Relaxed structures from a DFT study of these cases:
- the reaction Ni* + Cl* + C2H6(g) → Ni(C2H5)* + HCl(g) at a top Ni atom (originally bonded to 5 Cl) on NiCl2(10-14)
- the reaction Ni(C2H5)* + Cl* → Ni vacancy + NiCl(C2H5)(g) at a top Ni atom (originally bonded to 5 Cl) on NiCl2(10-14)
- the reaction Ni* + 2 Cl* → Ni vacancy + NiCl2(g) at a top Ni atom (originally bonded to 5 Cl) on NiCl2(10-14)
- the reaction Ni* + 2 Cl* + C2H6(g) → Ni vacancy + NiCl(C2H5)(g) + HCl(g) at a top Ni atom (originally bonded to 5 Cl) on NiCl2(10-14)
- the etch reaction NiCl2(s) + C2H6(g) → NiCl(C2H5)(g) + HCl(g) of bulk NiCl2 (R-3m)
- a top Ni atom (originally bonded to 5 Cl) carrying 1 C2H5 (the surface has 1 Cl fewer) on NiCl2(10-14)

They can include metastable forms and reference structures, such as a clean host or a free molecule. Learned potentials proposed many of the starting structures, and made any amorphous part.

A molecule (2 C, 1 Cl, 5 H and 1 Ni atoms), relaxed in r2SCAN+rVV10:
9
pbc="F F F"
Ni 0.398 -1.216 -0.004
Cl 0.061 -2.927 -1.036
C -0.551 0.266 -0.526
C 0.276 0.748 0.597
H -1.619 0.147 -0.363
H -0.292 0.587 -1.531
H -0.27 1.039 1.493
H 1.038 1.482 0.338
H 0.96 -0.126 1.032

A molecule (2 C, 1 Cl, 5 H and 1 Ni atoms, net moment 2 μB), relaxed in r2SCAN+rVV10:
9
pbc="F F F"
Ni -1.348 -0.193 1.241
Cl -1.004 -0.451 3.273
C -0.581 0.047 -0.48
C 0.935 0.091 -0.516
H -1.027 0.979 -0.854
H -0.981 -0.781 -1.081
H 1.324 0.915 0.083
H 1.311 0.225 -1.536
H 1.37 -0.832 -0.129
